Relaxed structures: amorphous Ge23As15Te62

A learned potential made each cell by melting and quenching, and DFT then relaxed it at 0 K.

A cell of the glass, with its volume free (As16Ge24Te65), relaxed in r2SCAN+rVV10:
105
Lattice="15.0656 0 0 0 15.0656 0 0 0 15.0656" pbc="T T T"
Te 11.968 3.112 0.129
Te 12.235 11.546 0.354
As 12.527 7.141 0.627
As 2.611 2.423 0.679
Te 9.665 9.155 0.732
Ge 7.525 7.047 0.919
Te 7.272 12.213 1.207
Ge 10.567 1.183 1.359
Ge 14.627 11.511 1.379
Te 5.709 4.978 1.59
Te 3.014 7.914 1.588
Ge 5.324 10.364 1.692
Ge 11.559 5.184 1.842
Ge 14.091 2.381 1.892
Te 1.644 4.535 1.993
As 2.766 12.098 2.029
Te 8.385 2.281 2.225
Te 2.895 0.738 2.681
Te 12.455 0.303 2.862
Te 14.828 9.245 2.854
Te 9.263 5.941 2.976
Te 0.488 13.291 2.998
Ge 2.386 9.898 3.149
Ge 4.784 6.786 3.186
Te 6.645 8.663 3.47
Te 6.454 14.669 3.687
Te 12.791 4.552 4.099
Te 12.101 11.545 4.073
Te 4.543 2.209 4.32
Ge 2.715 4.074 4.33
As 9.803 10.133 4.303
Te 10.903 7.719 4.528
Te 9.254 13.647 4.59
Ge 10.771 2.804 4.746
Te 4.988 12.515 4.743
As 13.627 9.583 5.245
As 3.776 6.069 5.387
Te 0.476 7.17 5.504
Te 3.7 9.569 5.454
Te 0.587 3.204 5.634
As 7.998 0.375 5.996
Te 6.162 5.067 6.067
Ge 11.48 13.264 6.124
Te 13.688 14.763 6.167
Te 0.17 11.171 6.602
Ge 12.052 1.724 6.705
Te 9.85 4.518 6.694
Ge 9.479 10.547 6.804
Ge 1.598 9.011 6.934
As 4.166 13.921 6.851
Ge 14.145 5.674 7.326
Te 2.271 2.032 7.487
Ge 6.576 14.027 7.476
Te 8.661 8.149 7.722
Ge 5.922 8.508 7.916
Te 6.328 2.375 7.992
Te 7.385 11.608 7.968
Te 10.086 0.515 8.146
Te 12.38 7.807 8.082
Te 11.508 11.53 8.112
Ge 8.888 2.882 8.441
Te 3.496 11.93 8.515
Te 6.049 5.927 8.713
Te 13.182 2.95 8.754
As 2.498 7.88 8.987
Te 14.895 14.033 9.083
Ge 0.298 1.558 9.165
As 0.866 6.044 9.277
As 10.856 6.14 9.592
Te 6.618 0.052 9.941
Te 14.105 9.453 9.973
Ge 2.72 4.343 10.224
As 9.632 8.272 10.223
As 4.01 0.515 10.275
Te 5.714 9.269 10.524
Te 9.129 3.896 10.837
Ge 3.239 13.315 10.778
Te 1.901 9.616 10.851
Ge 6.581 11.938 10.908
Ge 14.477 7.059 10.992
Te 1.027 2.59 11.422
Te 0.803 13.422 11.638
Te 12.389 5.641 11.714
Te 7.589 7.436 11.712
Te 12.374 13.054 11.784
Te 12.288 1.016 11.898
Te 5.323 3.434 12.101
Te 8.837 11.46 12.26
Te 9.595 1.609 12.528
As 3.98 1.234 12.662
Te 3.294 5.339 12.743
Te 4.576 12.321 12.82
Te 13.004 10.357 12.965
Te 0.853 7.481 13.151
Te 5.919 14.95 13.923
As 10.733 7.539 13.961
Te 8.984 5.528 14.065
As 12.431 14.211 14.06
Ge 7.833 10.486 14.43
Te 14.334 5.588 14.537
Te 5.677 8.966 14.452
Te 7.046 2.498 14.715
Te 9.84 14.44 14.659
Te 1.582 11.229 14.841
Te 0.438 1.242 14.919

A cell of the glass, with its volume free (As14Ge23Te61), relaxed in r2SCAN+rVV10:
98
Lattice="14.8219 0 0 0 14.8219 0 0 0 14.8219" pbc="T T T"
Te 6.462 5.674 0.057
Te 14.557 2.92 0.264
Ge 2.898 7.369 0.323
Te 0.279 7.396 0.486
As 8.935 11.782 0.572
Te 7.717 14.126 0.563
Te 11.799 9.298 0.736
Te 3.937 13.833 0.654
As 1.352 14.255 0.692
Ge 13.504 11.315 0.761
As 2.022 1.796 0.914
Te 5.125 10.164 0.878
Te 12.333 13.656 0.93
Te 6.059 2.272 1.51
Te 9.679 4.404 1.77
As 11.665 2.751 2.475
Te 3.828 7.834 2.733
Te 0.469 11.01 2.738
Te 7.867 8.45 2.891
Te 13.637 4.299 3.237
Ge 1.199 13.838 3.18
Ge 7.992 2.394 3.433
Te 7.097 11.057 3.354
Te 13.421 14.504 3.407
Te 2.135 1.951 3.601
Te 10.976 11.265 3.626
Te 2.29 5.644 3.746
As 11.216 6.733 3.651
Te 8.929 14.681 3.7
Ge 4.805 1.891 3.775
Te 5.269 14.055 4.041
Te 13.584 7.865 4.074
Te 6.347 5.391 4.392
Ge 13.294 10.441 4.415
Te 10.572 2.988 4.913
Ge 9.454 7.944 4.91
Ge 3.043 12.726 5.161
As 12.124 5.124 5.308
As 6.505 2.953 5.499
Ge 4.045 5.641 5.714
As 1.378 8.001 5.813
Te 9.958 10.253 6.108
Ge 8.041 6.404 6.348
Te 14.557 0.003 6.37
Ge 6.347 13.785 6.487
Te 8.87 14.505 6.474
Te 3.906 8.068 6.676
As 13.719 11.205 6.734
Te 5.237 11.398 6.748
Te 14.492 2.672 6.935
Te 2.521 14.771 6.881
Te 1.354 10.407 7.063
Te 8.496 4.082 7.398
Te 0.299 6.231 7.539
Te 3.826 3.911 7.56
Te 11.32 7.323 7.919
Te 6.82 7.853 8.1
Ge 12.825 9.539 8.303
Te 5.326 0.086 8.638
Te 11.387 3.112 8.618
Ge 2.617 5.799 9.145
Te 9.194 9.408 9.064
Ge 4.514 12.413 9.112
Ge 14.392 7.936 9.441
As 13.735 2.333 9.486
Te 7.979 11.92 9.543
Te 13.444 14.546 9.475
Te 11.532 11.152 9.797
Te 2.027 12.292 9.948
Te 12.429 6.375 10.295
Te 8.895 0.558 10.708
As 5.812 11.044 10.674
Te 1.818 3.68 10.773
Ge 10.071 2.935 10.893
Te 5.209 6.247 10.905
Te 8.251 4.758 11.042
Te 1.54 8.063 11.172
Te 2.749 14.373 11.615
Ge 4.012 4.217 12.065
Te 13.051 0.154 12.212
Te 5.445 2.156 12.496
As 6.12 12.714 12.497
Ge 10.465 14.456 12.53
Te 7.932 8.919 12.643
Te 11.839 3.176 12.922
Te 12.089 8.386 12.856
Ge 14.672 8.786 13.082
Te 10.361 11.933 13.108
Ge 5.826 7.481 13.155
As 3.753 12.518 13.216
Ge 7.58 3.613 13.459
Ge 0.515 5.018 13.503
Te 0.206 11.32 13.466
As 3.894 8.98 13.594
Ge 7.052 10.946 14.032
Te 10.854 5.48 14.258
Te 3.082 4.803 14.527
Te 9.829 1.023 14.674

A cell of the glass, with its volume free (As16Ge23Te63), relaxed in r2SCAN+rVV10:
102
Lattice="15.1677 0 0 0 15.1677 0 0 0 15.1677" pbc="T T T"
Te 1.075 0.409 0.12
Te 4.24 13.064 0.243
As 13.299 8.027 0.601
Te 11.796 1.058 0.897
Ge 11.916 13.639 0.963
Te 0.311 11.993 1.143
Te 9.502 12.667 1.085
Ge 14.272 1.819 1.199
Te 0.842 5.421 1.253
Te 9.907 8.433 1.515
Te 7.602 4.64 1.794
Ge 14.163 9.868 2.051
Te 4.131 6.851 2.324
Te 3.253 2.87 2.486
Ge 8.291 2.27 2.637
Ge 10.217 10.717 2.73
Te 6.603 10.042 2.86
Te 11.174 4.87 3.031
Te 4.866 12.479 3.019
Te 6.546 0.335 3.154
Te 13.108 13.323 3.271
Ge 15.004 4.791 3.585
Te 2.612 10.579 3.596
As 13.17 6.467 3.652
Te 0.534 8.482 3.702
As 12.517 10.832 3.72
Te 14.412 2.246 3.764
Ge 3.715 4.898 4.022
Te 7.471 6.434 4.017
Ge 4.48 8.787 4.032
Te 2.614 14.354 4.111
Ge 4.293 1.217 4.221
As 10.26 1.86 4.197
Te 8.556 10.683 4.8
Te 9.281 14.612 4.992
Ge 9.642 5.416 5.078
Te 5.768 4.22 5.522
Te 1.58 5.423 5.501
Ge 12.976 6.574 6.093
As 11.555 13.771 6.117
Te 9.054 3.113 6.196
Ge 2.755 12.618 6.247
Te 4.79 7.805 6.407
Te 4.203 2.113 6.631
Te 5.399 12.12 6.56
Ge 0.696 2.953 6.692
Te 10.544 7.204 6.719
Te 14.386 8.676 6.697
Te 14.463 12.429 7.037
Te 13.38 4.231 7.122
As 11.652 0.852 7.213
Te 10.304 11.978 7.635
Ge 4.641 10.017 7.857
Te 7.926 0.14 8.204
Te 13.977 1.019 8.503
Te 2.662 14.305 8.546
Te 7.408 5.371 8.606
Ge 12.629 11.49 8.722
Te 2.21 9.968 8.867
Ge 1.013 12.35 9.011
Te 1.738 3.479 9.088
As 10.375 0.153 9.204
Ge 0.794 5.94 9.302
Te 13.122 8.98 9.253
Te 6.647 9.685 9.501
As 4.186 6.379 9.77
As 5.464 4.295 10.056
Te 10.341 2.608 10.227
Te 13.344 5.332 10.24
Ge 12.931 2.623 10.371
Te 4.657 12.981 10.449
Te 9.192 6.392 10.504
As 12.585 13.233 10.461
Te 6.881 1.1 10.608
Ge 5.652 7.854 11.094
Te 15.073 12.961 11.288
Te 2.295 6.091 11.586
Te 3.416 1.617 11.987
Te 6.989 12.147 12.26
As 11.138 12.324 12.299
As 7.486 6.821 12.399
Te 13.98 1.486 12.47
Te 6.33 4.484 12.498
Te 11.189 8.359 12.495
Te 15.036 9.752 12.506
Te 3.163 14.018 12.491
Ge 7.706 14.658 12.51
Ge 13.05 6.481 12.731
Te 10.301 14.72 12.942
As 0.307 3.55 12.951
Te 4.044 8.615 13.005
As 14.942 7.562 13.932
As 2.241 2.538 14.148
Te 13.181 12.482 14.125
Te 1.792 10.701 14.261
Te 11.963 4.854 14.496
Te 6.573 0.375 14.71
Te 6.036 9.264 14.842
As 11.541 9.497 14.851
Ge 6.657 11.883 14.93
Te 8.608 2.252 15.131
Ge 14.333 3.924 15.076

A cell of the glass, with its volume free (As14Ge23Te61), relaxed in r2SCAN+rVV10:
98
Lattice="14.8392 0 0 0 14.8392 0 0 0 14.8392" pbc="T T T"
Ge 2.248 7.655 0.221
Ge 5.962 11.583 0.169
Te 1.311 5.011 0.349
Te 14.527 8.631 0.315
As 7.977 4.227 0.404
As 3.883 14.691 0.659
As 8.567 14.322 0.816
As 1.717 13.297 0.899
Ge 3.683 3.904 1.01
Te 7.09 9.314 0.962
Ge 11.146 11.199 1.205
Te 13.543 12.245 1.43
Ge 12.327 14.588 1.69
Te 5.372 5.676 2.007
Te 9.479 2.796 2.081
Te 12.855 5.774 2.093
Te 2.556 11.04 2.185
Te 5.505 13.238 2.164
As 9.287 12.465 2.295
Te 13.94 1.601 2.383
Te 3.284 1.66 2.504
Ge 0.481 9.356 2.658
As 0.459 5.198 2.899
Te 10.954 9.385 3.074
As 7.404 2.742 3.636
Te 1.772 7.322 3.722
Te 10.813 14 3.759
Te 9.054 6.414 3.938
Ge 14.268 13.956 4.139
Ge 13.277 9.551 4.219
Te 2.163 13.803 4.333
Ge 11.616 5.87 4.396
Te 7.933 0.548 5.059
Ge 14.071 3.213 5.239
Te 4.373 9.301 5.257
As 8.329 4.326 5.364
Te 5.264 11.853 5.616
Te 11.412 3.693 5.759
Te 5.848 5.363 5.918
Te 12.963 7.538 5.889
Te 13.545 11.571 5.944
Te 2.605 3.052 6.024
Te 1.347 10.64 6.118
Ge 1.761 0.569 6.322
Te 13.971 0.727 6.436
Te 5.521 0.897 6.395
Te 8.453 8.975 6.646
Ge 6.092 7.921 6.748
Te 0.503 4.046 7.515
Te 10.533 0.866 7.664
Te 8.647 12.806 7.716
As 7.052 10.742 8.044
As 4.546 12.798 8.136
Te 1.39 7.272 8.342
Te 2.251 14.074 8.53
Ge 6.297 5.106 8.588
Ge 1.506 9.894 8.62
Ge 6.317 1.307 8.887
Te 8.834 4.65 8.916
Ge 8.672 2.061 9.069
Te 5.531 7.489 9.301
As 13.259 9.003 9.393
Te 12.53 4.32 9.461
Te 3.804 10.685 9.52
Te 4.818 3.281 9.648
As 14.506 11.198 9.673
Ge 11.615 0.552 10.048
Te 10.851 9.886 9.99
As 8.391 13.148 10.365
Te 11.551 12.816 10.522
Te 14.175 0.586 10.569
Te 9.809 7.342 10.584
Te 7.634 10.663 10.727
Te 5.892 14.378 10.704
Ge 1.16 6.706 10.884
Ge 14.007 3.105 11.231
Te 1.532 4.192 11.399
Te 9.56 1.514 11.471
Ge 11.833 5.795 11.64
Te 13.712 7.829 11.726
Te 2.342 0.336 12.332
Te 0.206 11.028 12.296
Te 2.971 7.703 12.39
Te 6.829 6.246 12.845
As 8.658 8.092 13.013
Te 4.235 11.243 13.078
Ge 12.669 12.727 13.069
Ge 2.074 12.751 13.31
Te 4.456 3.443 13.391
Te 10.052 4.358 13.495
Te 11.108 10.533 13.555
Te 7.763 12.864 13.633
Te 13.095 2.993 13.678
Te 6.679 2.119 14.347
Te 10.841 0.061 14.389
Te 0.507 1.245 14.474
Te 10.456 6.891 14.593
Ge 5.269 7.505 14.789

A cell of the glass, with its volume free (As16Ge23Te63), relaxed in r2SCAN+rVV10:
102
Lattice="15.1032 0 0 0 15.1032 0 0 0 15.1032" pbc="T T T"
Te 3.182 8.359 0.097
Te 9.848 14.254 0.174
As 14.941 7.458 0.34
As 9.598 5.086 0.481
Ge 5.619 5.4 0.473
Te 6.246 13.36 0.451
Te 10.091 11.566 0.724
Te 12.512 2.043 0.842
Te 13.042 9.148 1.039
Te 1.202 0.02 1.326
Te 4.884 2.858 1.296
Ge 8.281 8.002 1.72
Te 3.471 11.667 1.759
Ge 7.742 11.745 1.873
As 7.724 5.61 1.975
Te 0.79 10.776 1.99
Te 3.928 6.674 2.174
Te 6.301 9.6 2.395
Ge 10.249 15.081 2.703
Ge 6.054 14.639 2.766
As 6.702 1.954 2.9
Te 0.955 2.529 2.898
Te 12.316 5.416 3.028
Te 12.226 13.269 3.088
Ge 12.26 8.027 3.271
Te 9.905 9.115 3.48
Te 3.657 13.819 3.709
Te 8.137 13.436 3.933
Te 14.883 5.557 3.994
Te 13.135 2.084 4.721
Ge 5.632 2.622 5.103
Te 9.315 2.618 5.095
Te 4.013 4.699 5.095
Ge 13.064 14.609 5.137
Ge 2.198 2.756 5.218
Te 6.919 6.826 5.169
Te 13.686 8.51 5.455
Te 0.124 11.623 5.522
Te 4.222 11.377 5.701
Te 3.862 0.909 6.005
Te 9.455 6.172 6.028
As 12.74 10.947 6.011
As 0.243 14.159 6.013
Ge 14.582 4.712 6.48
Ge 11.416 2.605 6.615
As 10.264 8.648 6.648
Te 11.031 14.038 6.672
Te 7.364 2.999 7.041
As 0.709 2.712 7.177
Te 4.15 8.959 7.317
Te 1.145 6.481 7.409
Te 6.872 14.221 7.524
Te 12.225 4.885 7.598
Ge 6.452 7.516 7.709
Te 8.13 9.719 7.812
Ge 4.814 12.635 7.969
Ge 12.901 10.503 8.508
Te 11.319 0.898 8.576
Te 4.448 4.49 8.641
Te 14.638 13.986 8.551
As 1.826 4.345 8.777
Te 11.605 8.212 8.985
As 1.35 12.14 8.989
Te 0.205 9.755 9.148
As 5.784 0.772 9.263
Te 3.479 14.522 9.376
Te 8.816 5.996 9.656
Te 4.792 10.613 9.674
Te 11.775 12.23 10.188
Ge 9.159 8.629 10.254
Te 8.803 2.274 11.008
Te 14.042 2.86 11.201
Te 4.412 3.501 11.242
Te 8.653 13.159 11.258
Ge 0.724 12.359 11.356
Ge 6.629 14.816 11.366
Te 1.318 6.564 11.673
Te 5.384 7.422 11.718
Te 4.826 12.816 11.749
Te 10.523 5.976 11.869
Ge 13.541 11.668 12.021
Te 12.967 9.145 12.35
Te 1.455 14.721 12.277
Te 10.612 0.7 12.381
As 14.124 0.536 12.63
Ge 15.034 4.627 12.817
Te 7.134 11.416 12.905
Ge 3.909 5.614 13.02
Te 1.923 10.622 12.99
As 7.489 3.198 13.141
Ge 0.242 8.52 13.194
Te 5.96 1.062 13.548
As 8.565 6.147 13.591
As 11.276 2.875 13.752
Te 13.209 5.886 14.214
Te 5.735 8.749 14.152
Te 13.295 12.871 14.285
Te 9.227 8.558 14.416
Te 1.491 3.431 14.475
Ge 14.829 1.495 14.811
As 9.112 2.724 14.996
Ge 0.866 12.477 15.069

A cell of the glass, with its volume free (As14Ge23Te61), relaxed in r2SCAN+rVV10:
98
Lattice="14.8648 0 0 0 14.8648 0 0 0 14.8648" pbc="T T T"
Te 12.748 8.701 0.178
Te 9.533 9.756 0.257
Te 4.922 9.195 0.353
Ge 14.305 6.303 0.569
Te 1.405 4.016 1.038
Te 1.476 10.389 1.076
Ge 7.167 10.438 1.091
As 6.689 12.814 1.16
Ge 5.441 4.146 1.528
Te 12.221 4.501 1.673
Te 5.038 1.544 1.813
As 8.935 7.709 1.916
Te 7.99 4.171 2.149
Ge 13.946 10.047 2.101
Ge 1.134 0.032 2.239
Te 9.986 0.241 2.188
Te 13.594 0.904 2.308
Te 4.555 12.419 2.602
As 13.284 12.422 2.582
Ge 14.319 3.394 2.939
Te 0.801 6.84 2.904
Ge 8.416 13.151 2.951
Te 4.481 5.619 3.412
Te 7.086 9.076 3.351
Te 10.991 7.956 3.475
Te 0.827 12.696 3.647
Te 3.001 1.426 3.65
Ge 2.04 4.25 3.713
As 9.784 11.187 3.818
As 11.068 5.378 3.903
Te 14.296 8.781 4.354
As 6.932 3.89 4.559
Te 11.876 12.413 4.837
Te 7.169 14.356 4.871
Te 3.636 9.509 4.959
Ge 5.624 12.093 5.097
Te 13.034 5.411 5.617
Te 8.741 2.287 5.743
Te 7.963 6.007 5.727
As 8.899 10.668 6.106
Te 3.495 13.406 6.158
Te 11.883 1.215 6.456
Te 3.214 7.268 6.502
Ge 2.434 11.12 6.67
Te 11.334 9.913 6.846
Ge 11.674 3.773 7.107
Te 14.758 11.25 7.103
Te 4.974 1.716 7.268
As 9.223 4.296 7.333
Te 1.596 4.311 7.447
Te 8.668 13.045 7.421
Te 0.973 0.213 7.914
Ge 2.646 2.15 8.449
Ge 13.48 1.278 8.538
Te 10.658 7.563 8.507
Te 6.935 8.517 8.459
Te 0.111 7.837 8.634
Ge 4.354 8.175 8.701
As 5.525 12.215 8.765
Te 5.253 4.92 9.145
Te 3.343 10.599 9.209
Te 12.956 3.686 9.393
Ge 13.521 11.985 9.539
Te 8.658 1.051 9.551
Ge 6.073 1.205 9.601
Ge 1.5 5.831 9.618
Te 9.396 11.72 9.828
Ge 7.053 10.675 9.967
Ge 12.781 7.818 10.074
Te 12.156 14.607 10.303
Te 8.865 3.682 10.409
As 3.734 6.575 10.503
Te 5.133 13.876 10.764
Te 2.92 2.359 11.089
As 5.458 3.136 11.077
Te 12.257 10.053 11.345
Te 0.696 12.515 11.26
Te 9.163 6.891 11.713
Te 0.484 4.62 11.756
As 6.637 7.75 12.019
Te 1.192 8.643 12.047
Te 12.916 6.12 12.081
Ge 13.8 14.1 12.317
As 7.028 10.181 12.39
Te 4.464 10.56 12.809
Ge 9.169 3.019 12.946
Te 8.558 13.955 13.075
Ge 14.288 10.35 13.169
Te 0.144 1.251 13.491
Te 11.466 1.997 13.642
Te 7.206 1.396 13.73
Te 4.919 5.141 14.015
Te 12.35 12.66 14.036
Te 9.335 5.419 14.089
As 6.575 7.107 14.434
Te 1.809 7.872 14.624
Te 1.998 14.47 14.633
Ge 10.593 14.575 14.566
